Relaxed structures: I41/amd TiO2(101) on I4/mcm Ba3SiO5(110)

3 cells of TiO2(101) on 1 of Ba3SiO5(110), with [13-1] along [1-11]; the film is strained by +0.1% and −1.0% in the plane and +0.6% along its normal. The learned potential PET-MAD placed the film on the substrate, for up to three pairs of terminations. DFT then relaxed up to 6 Å on each side of the interface, with the rest of the substrate held and the rest of the film rigid, and the same atoms of each slab alone.

The interface (24 Ba, 112 O, 8 Si and 36 Ti atoms), relaxed in r2SCAN+rVV10:
180
Lattice="7.6082 0 0 -0.6962 7.5763 0 0 0 56" pbc="T T F"
Ba 1.722 1.895 7.342
O 6.518 4.481 7.759
O 3.862 6.892 7.757
Si 3.742 0.054 8.926
O 3.803 1.718 8.887
O 7.258 2.069 8.882
Si -0.288 3.734 8.931
O 1.365 3.944 8.895
Ba 4.003 4.388 8.895
Ba 6.361 6.976 8.89
O 1.393 7.417 8.882
O 6.668 4.319 10.335
O 3.689 7.037 10.332
Ba 1.728 1.893 10.899
Ba 5.532 1.896 11.518
O 3.5 3.836 11.48
Ba 1.38 5.682 11.515
O 6.867 7.53 11.478
Ba 5.183 5.685 12.231
O 3.077 0.663 12.822
O 0.379 3.125 12.822
Si 3.804 0 14.135
O 5.416 0.307 14.135
Ba 0.471 0.517 14.135
Ba 2.984 3.271 14.135
O 5.648 3.481 14.135
Si -0.348 3.788 14.135
O -0.19 5.422 14.135
O 2.949 5.943 14.135
O 3.077 0.663 15.449
O 0.379 3.125 15.449
Ba 5.184 5.682 16
O 0 0 16.699
Ba 5.532 1.894 16.699
O 3.456 3.788 16.699
Ba 1.38 5.682 16.699
Ba 1.728 1.894 17.399
O 6.533 4.451 17.95
O 3.835 6.913 17.95
Si 3.804 0 19.263
O 3.963 1.633 19.263
O 7.101 2.155 19.263
Si -0.348 3.788 19.263
O 1.264 4.096 19.263
Ba 3.927 4.305 19.263
Ba 6.44 7.059 19.263
O 1.496 7.269 19.263
O 6.533 4.451 20.577
O 3.835 6.913 20.577
Ba 1.728 1.894 21.127
Ba 1.354 5.643 21.778
O 0.034 0.038 21.853
Ba 5.498 1.917 21.864
O 3.391 3.768 21.91
Ba 5.13 5.687 22.572
O 0.374 3.131 23.028
O 3.057 0.348 23.114
O 5.507 0.367 24.231
Ba 0.531 0.491 24.299
O 5.611 3.569 24.278
Si 7.236 3.848 24.304
O -0.178 5.477 24.272
Si 3.237 7.537 24.452
Ba 2.837 3.315 24.638
O 3.208 5.932 24.829
O 0.28 3.186 25.63
O 3.27 0.8 25.679
Ba 5.756 1.974 26.616
Ba 5.368 5.285 26.675
O 3.615 3.273 27.32
Ba 1.742 6.601 27.324
O 5.958 7.512 27.513
O 1.978 1.168 28.625
O 3.955 6.201 28.626
O 6.689 3.795 28.716
Ti 3.112 2.631 28.899
O 4.854 1.524 29.164
O 1.938 4.14 29.231
Ti 5.306 7.454 29.238
O 6.916 6.439 29.555
Ti 0.252 4.843 29.701
O 7.138 1.288 30.118
O 4.292 3.789 30.114
O 1.654 6.409 30.086
Ti 1.272 0.463 30.311
Ti 5.908 2.778 30.274
Ti 3.292 5.43 30.3
O 4.51 6.696 31.009
O 2.373 1.735 31.06
O -0.305 4.027 31.148
O 0.946 0.025 32.205
O 5.718 2.56 32.191
O 2.96 5.116 32.193
Ti 2.157 1.394 32.916
Ti 4.223 6.438 32.925
Ti 6.985 3.897 33.042
O 3.809 0.41 33.091
O 5.865 5.444 33.082
O 1.02 2.919 33.172
O 6.175 0.228 33.679
O 3.418 2.77 33.691
O 0.622 5.27 33.696
Ti 5.044 1.771 33.834
Ti 2.276 4.297 33.834
Ti -0.492 6.822 33.834
O 1.446 0.588 34.559
O 6.286 3.114 34.559
O 3.518 5.639 34.559
O 4.81 1.527 35.748
O 2.042 4.052 35.748
O 6.882 6.578 35.748
Ti 1.208 0.343 36.471
Ti 6.048 2.868 36.471
Ti 3.28 5.394 36.471
O 0.088 1.894 36.618
O 4.928 4.42 36.618
O 2.16 6.945 36.618
O 2.456 1.712 37.231
O -0.312 4.237 37.231
O 4.528 6.763 37.231
Ti 4.1 0.736 37.373
Ti 1.331 3.262 37.373
Ti 6.172 5.787 37.373
O 5.342 2.079 38.099
O 2.574 4.604 38.099
O -0.194 7.13 38.099
O 3.866 0.492 39.288
O 1.098 3.017 39.288
O 5.938 5.543 39.288
Ti 5.104 1.833 40.011
Ti 2.336 4.359 40.011
Ti -0.432 6.884 40.011
O 6.752 0.86 40.158
O 3.983 3.385 40.158
O 1.215 5.91 40.158
O 1.512 0.677 40.771
O 6.352 3.202 40.771
O 3.583 5.728 40.771
Ti 0.387 2.227 40.913
Ti 5.227 4.752 40.913
Ti 2.459 7.277 40.913
O 4.398 1.044 41.639
O 1.629 3.569 41.639
O 6.47 6.095 41.639
O 0.154 1.982 42.828
O 4.994 4.508 42.828
O 2.226 7.033 42.828
Ti 4.16 0.798 43.551
Ti 1.392 3.324 43.551
Ti 6.232 5.849 43.551
O 3.039 2.35 43.697
O 0.271 4.875 43.697
O 5.111 7.401 43.697
O 5.414 2.175 44.271
O 2.646 4.701 44.271
O -0.122 7.226 44.271
Ti 7.077 1.216 44.398
Ti 4.309 3.742 44.398
Ti 1.541 6.267 44.398
O 0.654 2.514 45.184
O 5.494 5.04 45.184
O 2.726 7.565 45.184
O 6.753 0.863 46.301
O 3.985 3.388 46.301
O 1.216 5.913 46.301
O 2.048 1.264 47.229
Ti 0.392 2.232 47.224
O 6.888 3.79 47.229
Ti 5.232 4.757 47.224
O 4.12 6.315 47.229
Ti 2.464 7.282 47.224
Ti 6.129 0.179 47.82
Ti 3.361 2.704 47.82
Ti 0.593 5.23 47.82
O 4.397 1.059 48.06
O 1.629 3.584 48.06
O 6.469 6.11 48.06
O 7.218 1.375 48.659
O 4.45 3.9 48.659
O 1.682 6.426 48.659

The strained slab of I41/amd TiO2(101) alone (72 O and 36 Ti atoms), relaxed in r2SCAN+rVV10:
108
Lattice="7.6082 0 0 -0.6962 7.5763 0 0 0 33.6" pbc="T T F"
O 1.986 1.201 6.83
O 6.826 3.726 6.83
O 4.058 6.252 6.83
O 4.811 1.516 7.443
O 2.043 4.042 7.443
O 6.883 6.567 7.443
Ti 3.071 2.388 7.663
Ti 0.303 4.913 7.663
Ti 5.143 7.439 7.663
Ti 1.199 0.338 8.269
O 7.159 1.311 8.255
Ti 6.039 2.863 8.269
O 4.391 3.836 8.255
Ti 3.271 5.388 8.269
O 1.623 6.362 8.255
O 2.455 1.71 9.189
O -0.313 4.236 9.189
O 4.527 6.761 9.189
O 0.939 0.055 10.304
O 5.779 2.581 10.304
O 3.011 5.106 10.304
Ti 2.119 1.344 11.093
Ti 6.959 3.869 11.093
Ti 4.191 6.395 11.093
O 3.79 0.395 11.215
O 1.022 2.92 11.215
O 5.862 5.445 11.215
O 6.169 0.225 11.813
O 3.401 2.75 11.813
O 0.633 5.276 11.813
Ti 5.035 1.763 11.939
Ti 2.267 4.288 11.939
Ti -0.502 6.813 11.939
O 1.437 0.58 12.665
O 6.277 3.105 12.665
O 3.509 5.631 12.665
O 4.801 1.518 13.854
O 2.033 4.044 13.854
O 6.873 6.569 13.854
Ti 1.199 0.334 14.577
Ti 6.039 2.86 14.577
Ti 3.271 5.385 14.577
O 0.078 1.886 14.723
O 4.918 4.411 14.723
O 2.15 6.937 14.723
O 2.447 1.703 15.336
O -0.322 4.228 15.336
O 4.519 6.754 15.336
Ti 4.09 0.728 15.479
Ti 1.322 3.253 15.479
Ti 6.162 5.779 15.479
O 5.333 2.07 16.205
O 2.565 4.596 16.205
O -0.204 7.121 16.205
O 3.857 0.483 17.393
O 1.089 3.009 17.393
O 5.929 5.534 17.393
Ti 5.095 1.825 18.117
Ti 2.327 4.35 18.117
Ti -0.441 6.876 18.117
O 6.742 0.851 18.263
O 3.974 3.376 18.263
O 1.206 5.902 18.263
O 1.502 0.668 18.876
O 6.343 3.193 18.876
O 3.574 5.719 18.876
Ti 0.378 2.218 19.019
Ti 5.218 4.743 19.019
Ti 2.45 7.269 19.019
O 4.388 1.035 19.745
O 1.62 3.561 19.745
O 6.46 6.086 19.745
O 0.144 1.974 20.933
O 4.984 4.499 20.933
O 2.216 7.025 20.933
Ti 4.151 0.79 21.657
Ti 1.383 3.315 21.657
Ti 6.223 5.841 21.657
O 3.03 2.341 21.803
O 0.262 4.867 21.803
O 5.102 7.392 21.803
O 5.405 2.167 22.377
O 2.637 4.692 22.377
O -0.131 7.218 22.377
Ti 7.068 1.208 22.503
Ti 4.3 3.733 22.503
Ti 1.532 6.259 22.503
O 0.645 2.506 23.29
O 5.485 5.031 23.29
O 2.717 7.557 23.29
O 6.743 0.854 24.406
O 3.975 3.379 24.406
O 1.207 5.905 24.406
O 2.039 1.256 25.335
Ti 0.383 2.223 25.329
O 6.879 3.781 25.335
Ti 5.223 4.748 25.329
O 4.111 6.306 25.335
Ti 2.455 7.274 25.329
Ti 6.12 0.17 25.926
Ti 3.352 2.696 25.926
Ti 0.583 5.221 25.926
O 4.388 1.05 26.166
O 1.62 3.576 26.166
O 6.46 6.101 26.166
O 7.209 1.366 26.764
O 4.441 3.892 26.764
O 1.673 6.417 26.764

The interface (24 Ba, 112 O, 8 Si and 36 Ti atoms), relaxed in r2SCAN+rVV10:
180
Lattice="7.6082 0 0 -0.6962 7.5763 0 0 0 56" pbc="T T F"
O -0.023 0.604 6.9
Ba 5.591 1.743 7.079
Ba 1.767 1.782 7.507
O 3.814 7.181 8.05
O 6.285 4.064 8.095
O 1.196 3.895 9.223
Ba 6.555 6.837 9.165
Si 3.809 0.111 9.423
Si 7.189 3.6 9.371
Ba 3.792 4.44 9.42
O 3.932 1.762 9.475
O 7.095 1.96 9.524
O 1.499 7.402 9.473
O 6.563 4.377 10.68
O 3.868 6.948 10.672
Ba 1.687 1.885 11.268
Ba 5.557 1.844 11.901
O 3.416 3.888 11.883
Ba 1.328 5.705 11.988
O 6.917 7.499 11.968
Ba 5.184 5.682 12.658
O 3.077 0.663 13.209
O 0.379 3.125 13.209
Si 3.804 0 14.523
O 5.416 0.307 14.523
Ba 0.471 0.517 14.523
Ba 2.984 3.271 14.523
O 5.648 3.481 14.523
Si -0.348 3.788 14.523
O -0.19 5.422 14.523
O 2.949 5.943 14.523
O 3.077 0.663 15.836
O 0.379 3.125 15.836
Ba 5.184 5.682 16.387
O 0 0 17.087
Ba 5.532 1.894 17.087
O 3.456 3.788 17.087
Ba 1.38 5.682 17.087
Ba 1.728 1.894 17.786
O 6.533 4.451 18.337
O 3.835 6.913 18.337
Si 3.804 0 19.65
O 3.963 1.633 19.65
O 7.101 2.155 19.65
Si -0.348 3.788 19.65
O 1.264 4.096 19.65
Ba 3.927 4.305 19.65
Ba 6.44 7.059 19.65
O 1.496 7.269 19.65
O 6.533 4.451 20.964
O 3.835 6.913 20.964
Ba 1.728 1.894 21.515
Ba 5.498 1.893 22.154
Ba 1.357 5.621 22.223
O 7.588 0.067 22.278
O 3.467 3.698 22.256
Ba 5.152 5.638 23
O 2.94 0.654 23.526
O 0.536 3.187 23.458
O 5.725 3.328 24.526
O 2.788 5.805 24.577
O 5.295 0.178 24.74
Ba 0.375 0.615 24.65
Si -0.339 3.809 24.72
O -0.289 5.463 24.707
Si 2.987 7.417 24.741
Ba 3.121 3.186 24.832
O 0.427 3.247 26.049
O 3.008 0.361 26.142
Ba 1.109 5.583 27.033
Ba 5.453 0.286 27.371
O 3.629 5.728 27.929
O 1.934 4.177 29.133
O 6.924 6.751 29.086
O 4.719 1.822 29.234
Ti 3.266 5.451 29.596
O -0.016 1.986 29.718
O 2.068 7.122 29.777
Ti 1.04 0.402 30.026
O 4.92 4.495 29.97
Ti 5.946 2.881 30.119
O 4.479 6.909 30.454
O -0.367 4.35 30.62
Ti 3.962 0.82 30.717
O 2.338 1.806 30.664
Ti 1.328 3.444 30.678
Ti 6.082 5.87 30.699
O 2.49 4.685 31.507
O -0.299 7.278 31.532
O 5.349 2.117 31.599
O 3.772 0.545 32.65
O 5.834 5.627 32.636
O 0.956 3.07 32.682
Ti 2.197 4.391 33.354
Ti 4.974 1.875 33.485
Ti -0.563 6.922 33.465
O 6.622 0.885 33.618
O 3.868 3.426 33.556
O 1.09 5.963 33.555
O 1.405 0.727 34.154
O 6.227 3.259 34.168
O 3.476 5.786 34.151
Ti 0.266 2.269 34.295
Ti 5.106 4.795 34.295
Ti 2.338 7.32 34.295
O 4.276 1.087 35.021
O 1.508 3.612 35.021
O 6.348 6.137 35.021
O 0.032 2.025 36.209
O 4.872 4.551 36.209
O 2.104 7.076 36.209
Ti 4.039 0.841 36.933
Ti 1.271 3.367 36.933
Ti 6.111 5.892 36.933
O 2.918 2.393 37.079
O 0.15 4.918 37.079
O 4.99 7.444 37.079
O 5.286 2.21 37.692
O 2.518 4.735 37.692
O -0.25 7.261 37.692
Ti 6.93 1.235 37.835
Ti 4.162 3.76 37.835
Ti 1.394 6.285 37.835
O 3.332 0.052 38.561
O 0.564 2.577 38.561
O 5.404 5.103 38.561
O 6.696 0.99 39.749
O 3.928 3.516 39.749
O 1.16 6.041 39.749
Ti 0.327 2.332 40.473
Ti 5.167 4.857 40.473
Ti 2.398 7.383 40.473
O 1.974 1.358 40.619
O 6.814 3.883 40.619
O 4.046 6.409 40.619
O 4.342 1.175 41.232
O 1.574 3.7 41.232
O 6.414 6.226 41.232
Ti 5.986 0.2 41.375
Ti 3.218 2.725 41.375
Ti 0.45 5.25 41.375
O 7.228 1.542 42.1
O 4.46 4.068 42.1
O 1.692 6.593 42.1
O 2.984 2.481 43.289
O 0.216 5.006 43.289
O 5.056 7.531 43.289
Ti 6.99 1.297 44.013
Ti 4.222 3.822 44.013
Ti 1.454 6.348 44.013
O 1.03 0.323 44.159
O 5.87 2.848 44.159
O 3.102 5.374 44.159
O 3.405 0.148 44.733
O 0.636 2.674 44.733
O 5.476 5.199 44.733
Ti 2.299 1.715 44.859
Ti 7.139 4.24 44.859
Ti 4.371 6.766 44.859
O 6.253 0.487 45.646
O 3.485 3.013 45.646
O 0.717 5.538 45.646
O 1.975 1.361 46.762
O 6.815 3.886 46.762
O 4.047 6.412 46.762
Ti 5.991 0.204 47.685
O 4.878 1.762 47.691
Ti 3.223 2.73 47.685
O 2.11 4.288 47.691
Ti 0.455 5.255 47.685
O 6.95 6.813 47.691
Ti 1.351 0.677 48.282
Ti 6.191 3.203 48.282
Ti 3.423 5.728 48.282
O 7.228 1.558 48.522
O 4.46 4.083 48.522
O 1.692 6.608 48.522
O 2.441 1.873 49.12
O -0.328 4.399 49.12
O 4.512 6.924 49.12

The interface (24 Ba, 112 O, 8 Si and 36 Ti atoms), relaxed in r2SCAN+rVV10:
180
Lattice="7.6082 0 0 -0.6962 7.5763 0 0 0 53.76" pbc="T T F"
O 0.164 0.167 6.578
O 3.296 3.608 6.578
Ba 5.532 1.893 6.738
Ba 1.382 5.68 6.738
Ba 1.726 1.891 7.269
O 6.818 4.181 7.571
O 3.543 7.176 7.571
Ba 3.96 4.34 8.961
Ba 6.409 7.023 8.962
Si 3.744 0.053 9.059
Si -0.29 3.731 9.06
O 3.945 1.676 9.174
O 7.125 2.106 9.173
O 1.308 4.08 9.171
O 1.449 7.285 9.174
O 6.48 4.493 10.233
O 3.884 6.863 10.23
Ba 1.728 1.894 10.953
O 0 0 11.616
Ba 5.532 1.894 11.616
O 3.456 3.788 11.616
Ba 1.38 5.682 11.616
Ba 5.184 5.682 12.315
O 3.077 0.663 12.866
O 0.379 3.125 12.866
Si 3.804 0 14.18
O 5.416 0.307 14.18
Ba 0.471 0.517 14.18
Ba 2.984 3.271 14.18
O 5.648 3.481 14.18
Si -0.348 3.788 14.18
O -0.19 5.422 14.18
O 2.949 5.943 14.18
O 3.077 0.663 15.493
O 0.379 3.125 15.493
Ba 5.184 5.682 16.044
O 0 0 16.744
Ba 5.532 1.894 16.744
O 3.456 3.788 16.744
Ba 1.38 5.682 16.744
Ba 1.728 1.894 17.443
O 6.533 4.451 17.994
O 3.835 6.913 17.994
Si 3.804 0 19.307
O 3.963 1.633 19.307
O 7.101 2.155 19.307
Si -0.348 3.788 19.307
O 1.264 4.096 19.307
Ba 3.927 4.305 19.307
Ba 6.44 7.059 19.307
O 1.496 7.269 19.307
O 6.533 4.451 20.621
O 3.835 6.913 20.621
Ba 1.732 1.898 21.177
O 0.035 0.041 21.93
Ba 5.486 1.901 21.916
O 3.413 3.741 21.895
Ba 1.39 5.636 21.917
Ba 5.171 5.668 22.499
O 2.939 0.678 23.26
O 0.409 2.993 23.26
O 5.373 0.348 24.275
O 5.57 3.625 24.29
O -0.147 5.385 24.276
O 3.1 5.878 24.292
Ba 0.536 0.59 24.407
Si 7.18 3.783 24.42
Si 3.108 7.496 24.42
Ba 3.016 3.304 24.695
O 3.04 0.382 25.837
O 0.101 3.064 25.837
Ba 5.556 6.093 25.966
O 6.216 1.014 27.156
O 0.437 6.286 27.156
O 3.343 3.672 27.333
Ti 7.231 2.48 27.61
Ti 1.805 7.43 27.61
O 1.342 1.474 27.82
O 6.081 4.026 27.837
O 3.449 6.427 27.841
Ti 4.395 4.818 28.317
O 3.681 1.209 28.638
O 0.863 3.78 28.64
O 5.75 6.306 28.688
Ti 5.391 0.39 28.81
Ti 2.469 2.709 28.791
Ti -0.108 5.408 28.809
O 6.51 1.72 29.525
O 1.115 6.641 29.525
O 3.749 4.095 29.738
O 5.107 0 30.722
O 2.285 2.513 30.737
O 7.134 5.092 30.722
Ti 6.309 1.361 31.433
Ti 0.775 6.409 31.433
O 0.353 0.388 31.586
Ti 3.532 3.875 31.603
O 5.178 2.895 31.669
O 2.409 5.422 31.663
O 2.723 0.206 32.214
O -0.047 2.734 32.214
O 4.785 5.249 32.237
Ti 1.59 1.747 32.363
Ti 6.43 4.272 32.363
Ti 3.662 6.798 32.363
O 5.6 0.564 33.089
O 2.832 3.089 33.089
O 0.064 5.615 33.089
O 1.356 1.502 34.277
O 6.196 4.028 34.277
O 3.428 6.553 34.277
Ti 5.363 0.318 35.001
Ti 2.594 2.844 35.001
Ti -0.174 5.369 35.001
O 4.242 1.87 35.147
O 1.474 4.395 35.147
O 6.314 6.921 35.147
O 6.61 1.687 35.76
O 3.842 4.213 35.76
O 1.074 6.738 35.76
Ti 0.646 0.712 35.903
Ti 5.486 3.237 35.903
Ti 2.718 5.763 35.903
O 1.888 2.054 36.629
O 6.728 4.58 36.629
O 3.96 7.105 36.629
O 0.412 0.467 37.817
O 5.252 2.993 37.817
O 2.484 5.518 37.817
Ti 1.65 1.809 38.541
Ti 6.49 4.334 38.541
Ti 3.722 6.86 38.541
O 3.298 0.835 38.687
O 0.529 3.36 38.687
O 5.37 5.886 38.687
O 5.666 0.652 39.3
O 2.898 3.178 39.3
O 0.13 5.703 39.3
Ti 4.541 2.202 39.443
Ti 1.773 4.728 39.443
Ti 6.613 7.253 39.443
O 0.944 1.019 40.169
O 5.784 3.545 40.169
O 3.016 6.07 40.169
O 4.308 1.958 41.357
O 1.54 4.483 41.357
O 6.38 7.009 41.357
Ti 0.706 0.774 42.081
Ti 5.546 3.299 42.081
Ti 2.778 5.825 42.081
O 7.193 2.325 42.227
O 4.425 4.851 42.227
O 1.657 7.376 42.227
O 1.96 2.151 42.801
O 6.8 4.676 42.801
O 4.032 7.202 42.801
Ti 3.623 1.192 42.927
Ti 0.855 3.717 42.927
Ti 5.695 6.243 42.927
O 4.808 2.49 43.714
O 2.04 5.015 43.714
O 6.88 7.541 43.714
O 3.299 0.838 44.83
O 0.531 3.364 44.83
O 5.371 5.889 44.83
O 6.202 1.24 45.759
Ti 4.547 2.207 45.753
O 3.434 3.765 45.759
Ti 1.779 4.732 45.753
O 0.666 6.29 45.759
Ti 6.619 7.258 45.753
Ti 2.675 0.154 46.35
Ti -0.093 2.68 46.35
Ti 4.747 5.205 46.35
O 0.943 1.035 46.59
O 5.783 3.56 46.59
O 3.015 6.085 46.59
O 3.764 1.35 47.188
O 0.996 3.876 47.188
O 5.836 6.401 47.188
